Relaxed structures from a DFT study of Si on Ru's site at the intrinsic stacking fault on (111) in Ru (Fm-3m)

They can include metastable forms, forms that only their symmetry keeps from distorting, and reference structures, such as a clean host or a free molecule. Many lattices were held, and may come from another functional. Learned potentials proposed many of the starting structures, and made any amorphous part.

A periodic cell with the fault and a point defect at one site (131 Ru and 1 Si atoms), relaxed in r2SCAN:
132
Lattice="8.0307 -4.6366 0 0 9.2731 0 0 0 23.9451" pbc="T T T"
Ru 4.016 -2.319 0.045
Ru 6.692 -2.318 0.046
Ru 0 0 0.048
Ru 2.676 0 0.048
Ru 5.355 0 0.045
Ru 1.338 2.318 0.048
Ru 4.016 2.319 0.046
Ru 6.692 2.317 0.045
Ru 0 4.638 0.045
Ru 2.677 4.638 0.045
Ru 5.353 4.636 0.045
Ru 1.338 6.954 0.046
Ru 5.357 -3.091 2.23
Ru 1.338 -0.772 2.226
Ru 4.014 -0.772 2.232
Ru 6.694 -0.775 2.23
Ru 0.001 1.545 2.226
Ru 2.676 1.545 2.226
Ru 5.351 1.546 2.23
Ru 1.338 3.862 2.232
Ru 4.014 3.861 2.23
Ru 6.694 3.865 2.232
Ru 0.002 6.185 2.23
Ru 2.675 6.185 2.23
Ru 6.689 -3.862 4.419
Ru 5.35 -1.543 4.415
Ru 8.027 -1.543 4.419
Ru 1.338 0.773 4.419
Ru 4.019 0.775 4.419
Ru 6.692 0.773 4.427
Ru 2.68 3.093 4.419
Ru 5.358 3.093 4.415
Ru 1.338 5.405 4.415
Ru 4.015 5.409 4.427
Ru 0 7.723 4.419
Ru 2.677 7.723 4.419
Ru 4.02 -2.321 6.587
Ru 6.703 -2.324 6.624
Ru 0.006 0.003 6.59
Ru 2.671 0.003 6.59
Ru 5.359 -0.002 6.587
Ru 1.338 2.312 6.59
Ru 4.005 2.312 6.624
Ru 6.688 2.315 6.587
Ru -0.001 4.642 6.587
Ru 2.677 4.642 6.587
Ru 5.349 4.634 6.587
Ru 1.338 6.967 6.624
Ru 5.359 -3.086 8.804
Ru 8.011 -3.079 8.771
Ru 4.018 -0.774 8.8
Ru 6.69 -0.78 8.804
Ru 2.697 1.557 8.771
Ru 5.348 1.551 8.804
Ru 1.338 3.866 8.8
Ru 4.017 3.856 8.804
Ru 6.69 3.863 8.8
Ru 0.008 6.184 8.804
Ru 2.669 6.184 8.804
Ru 1.338 8.477 8.771
Si 1.338 0.773 10.915
Ru 2.685 -1.532 10.96
Ru 5.355 -1.546 10.965
Ru 4.008 0.759 10.96
Ru 6.692 0.773 10.966
Ru 0.016 3.091 10.96
Ru 2.661 3.091 10.96
Ru 5.353 3.09 10.965
Ru 8.023 3.104 10.96
Ru 1.338 5.411 10.965
Ru 4.015 5.409 10.966
Ru 6.7 5.396 10.96
Ru 5.356 -3.091 13.069
Ru 1.338 -0.759 13.086
Ru 4.017 -0.774 13.075
Ru 6.694 -0.775 13.069
Ru 0.012 1.538 13.086
Ru 2.665 1.538 13.086
Ru 5.352 1.545 13.069
Ru 1.338 3.866 13.075
Ru 4.014 3.862 13.069
Ru 6.69 3.863 13.075
Ru 0.001 6.184 13.069
Ru 2.676 6.184 13.069
Ru 6.686 -3.847 15.241
Ru 5.358 -1.548 15.226
Ru 8.013 -1.549 15.241
Ru 1.338 0.773 15.198
Ru 4.022 0.79 15.241
Ru 6.692 0.773 15.234
Ru 2.695 3.088 15.241
Ru 5.349 3.088 15.226
Ru 1.338 5.415 15.226
Ru 4.015 5.409 15.234
Ru 0.012 7.713 15.241
Ru 2.665 7.713 15.241
Ru 4.014 -2.315 17.438
Ru 6.698 -2.322 17.438
Ru 2.682 -0.003 17.449
Ru 5.351 0 17.438
Ru 1.338 2.324 17.449
Ru 4.01 2.315 17.438
Ru 6.694 2.321 17.438
Ru 0.002 4.634 17.438
Ru 2.675 4.634 17.438
Ru 5.357 4.637 17.438
Ru 8.025 4.633 17.449
Ru 1.338 6.961 17.438
Ru 5.352 -3.091 19.618
Ru 1.338 -0.77 19.615
Ru 4.015 -0.773 19.612
Ru 6.692 -0.771 19.618
Ru 0.002 1.544 19.615
Ru 2.675 1.544 19.615
Ru 5.355 1.545 19.618
Ru 1.338 3.864 19.612
Ru 4.016 3.865 19.618
Ru 6.692 3.864 19.612
Ru -0.001 6.181 19.618
Ru 2.678 6.181 19.618
Ru 6.693 -3.863 21.804
Ru 2.676 -1.545 21.804
Ru 5.354 -1.546 21.807
Ru 1.338 0.773 21.803
Ru 4.015 0.773 21.804
Ru 6.692 0.773 21.803
Ru 0 3.09 21.804
Ru 2.677 3.09 21.804
Ru 5.353 3.091 21.807
Ru 1.338 5.41 21.807
Ru 4.015 5.409 21.803
Ru 0.001 7.728 21.804

A periodic cell with the fault and a point defect at one site (131 Ru and 1 Si atoms), relaxed in r2SCAN:
132
Lattice="8.0307 -4.6366 0 0 9.2731 0 0 0 23.9451" pbc="T T T"
Ru 4.015 -2.317 0.045
Ru 6.693 -2.318 0.045
Ru 0.002 0.001 0.046
Ru 2.677 0 0.044
Ru 5.352 0.001 0.046
Ru 1.338 2.318 0.044
Ru 4.015 2.318 0.044
Ru 6.691 2.318 0.045
Ru 0.001 4.636 0.045
Ru 2.677 4.634 0.046
Ru 5.353 4.636 0.045
Ru 1.339 6.956 0.045
Ru 5.354 -3.091 2.239
Ru 8.03 -3.092 2.23
Ru 4.017 -0.773 2.23
Ru 6.69 -0.772 2.227
Ru 2.677 1.546 2.229
Ru 5.355 1.544 2.23
Ru 1.339 3.865 2.23
Ru 4.015 3.865 2.23
Ru 6.694 3.865 2.227
Ru 0 6.182 2.239
Ru 2.677 6.18 2.227
Ru 1.337 8.5 2.23
Ru 5.356 -1.551 4.414
Ru 2.677 -1.538 4.444
Ru 1.342 0.775 4.419
Ru 4.011 0.775 4.419
Ru 6.698 0.774 4.414
Ru 0.006 3.087 4.444
Ru 2.677 3.087 4.419
Ru 5.347 3.087 4.444
Ru 8.029 3.086 4.414
Ru 1.335 5.414 4.414
Ru 4.019 5.414 4.414
Ru 6.687 5.411 4.414
Ru 6.698 -2.313 6.593
Ru 0.005 0.003 6.603
Ru 2.677 -0.01 6.585
Ru 5.349 0.003 6.603
Ru 8.03 -0.008 6.593
Ru 1.33 2.323 6.585
Ru 4.024 2.323 6.585
Ru 6.686 2.323 6.593
Ru 2.677 4.631 6.603
Ru 5.355 4.629 6.593
Ru 1.346 6.958 6.593
Ru 4.008 6.958 6.593
Si 2.677 1.546 8.74
Ru 5.354 -3.091 8.806
Ru 8.007 -3.098 8.797
Ru 4.033 -0.79 8.797
Ru 6.689 -0.771 8.802
Ru 5.378 1.539 8.797
Ru 1.332 3.888 8.797
Ru 4.022 3.888 8.797
Ru 6.696 3.866 8.802
Ru 0 6.182 8.806
Ru 2.677 6.178 8.802
Ru 1.321 8.483 8.797
Ru 2.677 -1.543 10.961
Ru 5.355 -1.547 10.967
Ru 1.352 0.781 10.962
Ru 4.002 0.781 10.962
Ru 6.694 0.772 10.967
Ru 0.002 3.09 10.961
Ru 2.677 3.075 10.962
Ru 5.352 3.09 10.961
Ru 8.029 3.09 10.967
Ru 1.338 5.411 10.967
Ru 4.016 5.411 10.967
Ru 6.691 5.409 10.967
Ru 5.354 -3.091 13.077
Ru 1.336 -0.771 13.071
Ru 4.018 -0.771 13.071
Ru 6.694 -0.774 13.064
Ru 0 1.543 13.071
Ru 2.677 1.546 13.073
Ru 5.354 1.543 13.071
Ru 1.341 3.865 13.071
Ru 4.013 3.865 13.071
Ru 6.691 3.863 13.064
Ru 0 6.182 13.077
Ru 2.677 6.184 13.064
Ru 6.693 -3.865 15.236
Ru 2.677 -1.538 15.216
Ru 5.354 -1.545 15.236
Ru 1.334 0.77 15.235
Ru 4.02 0.77 15.235
Ru 6.692 0.772 15.236
Ru 0.006 3.087 15.216
Ru 2.677 3.096 15.235
Ru 5.348 3.087 15.216
Ru 1.339 5.409 15.236
Ru 4.014 5.409 15.236
Ru 0 7.728 15.236
Ru 4.016 -2.319 17.442
Ru 6.691 -2.318 17.442
Ru 2.677 0.002 17.44
Ru 5.356 -0.001 17.442
Ru 1.34 2.317 17.44
Ru 4.014 2.317 17.44
Ru 6.693 2.318 17.442
Ru 0 4.637 17.442
Ru 2.677 4.639 17.442
Ru 5.354 4.637 17.442
Ru 8.029 4.635 17.442
Ru 1.338 6.954 17.442
Ru 5.354 -3.091 19.607
Ru 1.34 -0.773 19.614
Ru 4.013 -0.773 19.614
Ru 6.693 -0.773 19.616
Ru 0.001 1.547 19.614
Ru 2.677 1.546 19.61
Ru 5.353 1.547 19.614
Ru 1.337 3.862 19.614
Ru 4.017 3.862 19.614
Ru 6.691 3.863 19.616
Ru 0 6.182 19.607
Ru 2.677 6.183 19.616
Ru 6.692 -3.864 21.805
Ru 2.677 -1.546 21.806
Ru 5.354 -1.546 21.805
Ru 1.337 0.772 21.808
Ru 4.016 0.772 21.808
Ru 6.693 0.772 21.805
Ru -0.001 3.091 21.806
Ru 2.677 3.092 21.808
Ru 5.354 3.091 21.806
Ru 1.339 5.41 21.805
Ru 4.015 5.41 21.805
Ru -0.001 7.728 21.805

A periodic cell with the fault and a point defect at one site (131 Ru and 1 Si atoms), relaxed in r2SCAN:
132
Lattice="8.0307 -4.6366 0 0 9.2731 0 0 0 23.9451" pbc="T T T"
Ru 4.012 -2.316 0.042
Ru 6.693 -2.316 0.045
Ru 0 0 0.043
Ru 2.678 -0.002 0.045
Ru 1.338 2.32 0.045
Ru 4.019 2.32 0.042
Ru 6.69 2.318 0.045
Ru 0 4.632 0.042
Ru 5.352 4.635 0.045
Ru 1.341 6.954 0.045
Ru 5.354 0 0.052
Ru 2.677 4.637 0.052
Ru 1.334 -0.77 2.23
Ru 4.023 -0.772 2.223
Ru 6.688 -0.767 2.223
Ru 0 1.54 2.23
Ru 5.351 1.539 2.223
Ru 1.343 3.87 2.223
Ru 4.008 3.865 2.223
Ru 6.697 3.866 2.23
Ru 2.68 6.175 2.223
Ru 5.362 -3.096 2.256
Ru 2.668 1.541 2.256
Ru 0 6.192 2.256
Ru 6.683 -3.859 4.403
Ru 5.352 -1.552 4.42
Ru 2.671 -1.542 4.43
Ru 1.347 0.778 4.403
Ru 4.011 0.777 4.42
Ru 6.698 0.775 4.42
Ru 0 3.084 4.43
Ru 2.678 3.085 4.42
Ru 5.36 3.094 4.43
Ru 1.332 5.411 4.42
Ru 4.02 5.414 4.42
Ru 0 7.717 4.403
Ru 4.015 -2.318 6.593
Ru 6.683 -2.302 6.595
Si 0 0 6.591
Ru 2.696 0 6.595
Ru 5.354 0 6.591
Ru 1.348 2.335 6.595
Ru 4.015 2.318 6.593
Ru 6.683 2.302 6.595
Ru 0 4.637 6.593
Ru 2.677 4.637 6.591
Ru 5.335 4.637 6.595
Ru 1.348 6.938 6.595
Ru 5.358 -3.093 8.795
Ru 1.352 -0.78 8.812
Ru 4.005 -0.777 8.802
Ru 6.701 -0.78 8.802
Ru 2.673 1.543 8.795
Ru 0 1.561 8.812
Ru 5.356 1.556 8.802
Ru 1.33 3.857 8.802
Ru 4.026 3.86 8.802
Ru 6.679 3.856 8.812
Ru 0 6.187 8.795
Ru 2.675 6.193 8.802
Ru 2.671 -1.542 10.947
Ru 0 3.085 10.947
Ru 5.359 3.094 10.947
Ru 6.691 -3.863 10.963
Ru 5.352 -1.546 10.964
Ru 1.34 0.773 10.963
Ru 4.016 0.775 10.964
Ru 6.694 0.771 10.964
Ru 2.679 3.09 10.964
Ru 1.337 5.408 10.964
Ru 4.015 5.412 10.964
Ru 0 7.726 10.963
Ru 5.355 -3.092 13.067
Ru 1.337 -0.772 13.072
Ru 4.014 -0.773 13.068
Ru 6.693 -0.774 13.068
Ru 0 1.544 13.072
Ru 2.675 1.545 13.067
Ru 5.354 1.546 13.068
Ru 1.338 3.863 13.068
Ru 4.016 3.864 13.068
Ru 6.693 3.864 13.072
Ru 0 6.184 13.067
Ru 2.676 6.183 13.068
Ru 6.696 -3.866 15.235
Ru 2.677 -1.546 15.228
Ru 5.351 -1.542 15.234
Ru 1.335 0.771 15.235
Ru 4.02 0.774 15.234
Ru 6.691 0.769 15.234
Ru 0 3.092 15.228
Ru 2.68 3.094 15.234
Ru 5.353 3.091 15.228
Ru 1.34 5.405 15.234
Ru 4.011 5.41 15.234
Ru 0 7.732 15.235
Ru 4.017 -2.319 17.44
Ru 6.691 -2.319 17.441
Ru 0 0 17.437
Ru 2.676 0.002 17.441
Ru 5.354 0 17.438
Ru 1.34 2.317 17.441
Ru 4.014 2.318 17.44
Ru 6.694 2.318 17.441
Ru 0 4.638 17.44
Ru 2.677 4.637 17.438
Ru 5.354 4.638 17.441
Ru 1.337 6.954 17.441
Ru 5.353 -3.09 19.613
Ru 1.339 -0.773 19.617
Ru 4.016 -0.773 19.614
Ru 6.692 -0.772 19.614
Ru 0 1.546 19.617
Ru 2.678 1.546 19.613
Ru 5.353 1.545 19.614
Ru 1.338 3.864 19.614
Ru 4.015 3.864 19.614
Ru 6.691 3.863 19.617
Ru 0 6.181 19.613
Ru 2.677 6.182 19.614
Ru 6.693 -3.864 21.803
Ru 2.677 -1.546 21.808
Ru 5.355 -1.547 21.805
Ru 1.338 0.772 21.803
Ru 4.014 0.773 21.805
Ru 6.693 0.774 21.805
Ru 0 3.091 21.808
Ru 2.676 3.09 21.805
Ru 5.354 3.091 21.808
Ru 1.338 5.411 21.805
Ru 4.017 5.409 21.805
Ru 0 7.728 21.803

A periodic cell with the fault and a point defect at one site (131 Ru and 1 Si atoms), relaxed in r2SCAN:
132
Lattice="8.0307 -4.6366 0 0 9.2731 0 0 0 23.9451" pbc="T T T"
Ru 4.011 -2.316 0.043
Ru 6.697 -2.316 0.043
Ru 2.677 -0.012 0.031
Ru 1.328 2.324 0.031
Ru 4.025 2.324 0.031
Ru 6.688 2.321 0.043
Ru 0 4.631 0.043
Ru 5.354 4.631 0.043
Ru 1.343 6.958 0.043
Ru 0.005 0.003 0.051
Ru 5.349 0.003 0.051
Ru 2.677 4.631 0.051
Ru 5.354 -3.091 2.23
Ru 8.01 -3.091 2.228
Ru 4.026 -0.791 2.228
Ru 6.693 -0.773 2.23
Si 2.677 1.546 2.231
Ru 5.375 1.545 2.228
Ru 1.328 3.882 2.228
Ru 4.025 3.882 2.228
Ru 6.692 3.864 2.23
Ru 0 6.182 2.23
Ru 2.677 6.183 2.23
Ru 1.328 8.482 2.228
Ru 6.698 -3.867 4.423
Ru 2.677 -1.54 4.414
Ru 5.354 -1.539 4.423
Ru 1.329 0.767 4.431
Ru 4.025 0.767 4.431
Ru 6.687 0.77 4.423
Ru 0.005 3.088 4.414
Ru 2.677 3.102 4.431
Ru 5.349 3.088 4.414
Ru 1.344 5.406 4.423
Ru 4.01 5.406 4.423
Ru 0 7.734 4.423
Ru 6.687 -2.316 6.598
Ru 0.009 0.005 6.567
Ru 2.677 0.005 6.593
Ru 5.345 0.005 6.567
Ru 8.026 0.004 6.598
Ru 1.343 2.316 6.593
Ru 4.011 2.316 6.593
Ru 6.698 2.321 6.598
Ru 2.677 4.626 6.567
Ru 5.359 4.64 6.598
Ru 1.338 6.949 6.598
Ru 4.016 6.949 6.598
Ru 5.354 -3.091 8.791
Ru 8.029 -3.089 8.802
Ru 4.014 -0.775 8.802
Ru 6.696 -0.775 8.805
Ru 2.677 1.546 8.802
Ru 5.355 1.548 8.802
Ru 1.336 3.864 8.802
Ru 4.018 3.864 8.802
Ru 6.689 3.862 8.805
Ru 0 6.182 8.791
Ru 2.677 6.186 8.805
Ru 1.34 8.498 8.802
Ru 6.691 -3.864 10.963
Ru 2.677 -1.546 10.961
Ru 5.354 -1.546 10.963
Ru 1.339 0.773 10.964
Ru 4.015 0.773 10.964
Ru 6.693 0.773 10.963
Ru -0.001 3.091 10.961
Ru 2.677 3.091 10.964
Ru 5.354 3.091 10.961
Ru 1.338 5.41 10.963
Ru 4.016 5.41 10.963
Ru -0.001 7.727 10.963
Ru 5.354 -3.091 13.069
Ru 1.339 -0.772 13.069
Ru 4.015 -0.772 13.069
Ru 6.692 -0.772 13.071
Ru 0 1.545 13.069
Ru 2.677 1.546 13.07
Ru 5.353 1.545 13.069
Ru 1.339 3.863 13.069
Ru 4.015 3.863 13.069
Ru 6.693 3.864 13.071
Ru 0 6.182 13.069
Ru 2.677 6.181 13.071
Ru 6.693 -3.864 15.233
Ru 5.354 -1.545 15.233
Ru 8.029 -1.545 15.234
Ru 1.337 0.772 15.237
Ru 4.016 0.772 15.237
Ru 6.692 0.773 15.233
Ru 2.677 3.092 15.237
Ru 5.355 3.092 15.234
Ru 1.339 5.409 15.233
Ru 4.015 5.409 15.233
Ru 0 7.728 15.233
Ru 2.677 7.726 15.234
Ru 4.014 -2.318 17.44
Ru 6.693 -2.318 17.44
Ru 0 0 17.444
Ru 2.677 0 17.439
Ru 5.354 0 17.444
Ru 1.339 2.318 17.439
Ru 4.015 2.318 17.439
Ru 6.691 2.319 17.44
Ru 0 4.636 17.44
Ru 2.677 4.637 17.444
Ru 5.354 4.636 17.44
Ru 1.339 6.955 17.44
Ru 5.354 -3.091 19.623
Ru 8.029 -3.092 19.613
Ru 4.017 -0.774 19.613
Ru 6.689 -0.771 19.61
Ru 2.677 1.546 19.613
Ru 5.355 1.545 19.613
Ru 1.338 3.865 19.613
Ru 4.015 3.865 19.613
Ru 6.695 3.866 19.61
Ru 0 6.182 19.623
Ru 2.677 6.178 19.61
Ru 1.337 8.5 19.613
Ru 5.358 -1.552 21.799
Ru 2.677 -1.534 21.833
Ru 1.344 0.776 21.805
Ru 4.01 0.776 21.805
Ru 6.7 0.773 21.799
Ru 0.01 3.085 21.833
Ru 2.677 3.085 21.805
Ru 5.344 3.085 21.833
Ru 8.027 3.084 21.799
Ru 1.335 5.416 21.799
Ru 4.019 5.416 21.799
Ru 6.685 5.409 21.799

A periodic cell with the fault and a point defect at one site (131 Ru and 1 Si atoms), relaxed in r2SCAN:
132
Lattice="8.0307 -4.6366 0 0 9.2731 0 0 0 23.9451" pbc="T T T"
Ru 4.015 -2.318 0.044
Ru 6.684 -2.303 0.044
Si 0 0 0.044
Ru 2.694 0 0.044
Ru 5.354 0 0.044
Ru 1.347 2.333 0.044
Ru 4.015 2.318 0.044
Ru 6.684 2.303 0.044
Ru 0 4.637 0.044
Ru 2.677 4.637 0.044
Ru 5.336 4.637 0.044
Ru 1.347 6.94 0.044
Ru 5.359 -3.094 2.223
Ru 1.351 -0.78 2.241
Ru 4.01 -0.776 2.231
Ru 6.698 -0.776 2.231
Ru 2.672 1.543 2.223
Ru 0 1.56 2.241
Ru 5.354 1.552 2.231
Ru 1.333 3.86 2.231
Ru 4.021 3.861 2.231
Ru 6.68 3.857 2.241
Ru 0 6.188 2.223
Ru 2.677 6.188 2.231
Ru 6.698 -3.867 4.42
Ru 2.665 -1.538 4.395
Ru 5.35 -1.54 4.424
Ru 1.333 0.77 4.42
Ru 4.022 0.773 4.424
Ru 6.689 0.767 4.424
Ru 0 3.077 4.395
Ru 2.681 3.097 4.424
Ru 5.366 3.098 4.395
Ru 1.342 5.403 4.424
Ru 4.008 5.41 4.424
Ru 0 7.734 4.42
Ru 4.018 -2.32 6.596
Ru 6.691 -2.316 6.593
Ru 0 0 6.593
Ru 2.679 0.001 6.593
Ru 5.354 0 6.585
Ru 1.34 2.32 6.593
Ru 4.013 2.317 6.596
Ru 6.692 2.316 6.593
Ru 0 4.639 6.596
Ru 2.677 4.637 6.585
Ru 5.351 4.637 6.593
Ru 1.339 6.952 6.593
Ru 5.356 -3.092 8.798
Ru 1.338 -0.773 8.802
Ru 4.014 -0.773 8.8
Ru 6.693 -0.774 8.8
Ru 0 1.545 8.802
Ru 2.675 1.544 8.798
Ru 5.354 1.547 8.8
Ru 1.338 3.863 8.8
Ru 4.017 3.864 8.8
Ru 6.692 3.864 8.802
Ru 0 6.185 8.798
Ru 2.676 6.183 8.8
Ru 6.691 -3.863 10.962
Ru 2.677 -1.546 10.961
Ru 5.354 -1.546 10.963
Ru 1.339 0.773 10.962
Ru 4.015 0.772 10.963
Ru 6.692 0.773 10.963
Ru 0 3.091 10.961
Ru 2.676 3.091 10.963
Ru 5.354 3.091 10.961
Ru 1.339 5.41 10.963
Ru 4.016 5.409 10.963
Ru 0 7.727 10.962
Ru 5.354 -3.091 13.073
Ru 1.339 -0.773 13.072
Ru 4.015 -0.772 13.07
Ru 6.692 -0.773 13.07
Ru 0 1.546 13.072
Ru 2.677 1.546 13.073
Ru 5.354 1.546 13.07
Ru 1.339 3.863 13.07
Ru 4.016 3.864 13.07
Ru 6.691 3.863 13.072
Ru 0 6.182 13.073
Ru 2.676 6.182 13.07
Ru 6.692 -3.864 15.232
Ru 2.675 -1.544 15.236
Ru 5.354 -1.547 15.234
Ru 1.338 0.773 15.232
Ru 4.014 0.773 15.234
Ru 6.693 0.774 15.234
Ru 0 3.089 15.236
Ru 2.676 3.09 15.234
Ru 5.356 3.092 15.236
Ru 1.338 5.411 15.234
Ru 4.017 5.409 15.234
Ru 0 7.728 15.232
Ru 4.013 -2.317 17.438
Ru 6.692 -2.316 17.44
Ru 0 0 17.44
Ru 2.679 -0.001 17.44
Ru 5.354 0 17.449
Ru 1.339 2.321 17.44
Ru 4.018 2.32 17.438
Ru 6.691 2.316 17.44
Ru 0 4.634 17.438
Ru 2.677 4.637 17.449
Ru 5.351 4.636 17.44
Ru 1.34 6.953 17.44
Ru 5.366 -3.098 19.639
Ru 1.333 -0.77 19.614
Ru 4.022 -0.773 19.609
Ru 6.689 -0.767 19.609
Ru 0 1.539 19.614
Ru 2.665 1.538 19.639
Ru 5.35 1.54 19.609
Ru 1.342 3.87 19.609
Ru 4.008 3.863 19.609
Ru 6.698 3.867 19.614
Ru 0 6.196 19.639
Ru 2.681 6.176 19.609
Ru 6.68 -3.857 21.793
Ru 5.354 -1.552 21.803
Ru 2.672 -1.543 21.811
Ru 1.351 0.78 21.793
Ru 4.01 0.776 21.803
Ru 6.698 0.776 21.803
Ru 0 3.085 21.811
Ru 2.677 3.085 21.803
Ru 5.359 3.094 21.811
Ru 1.333 5.413 21.803
Ru 4.021 5.412 21.803
Ru 0 7.714 21.793
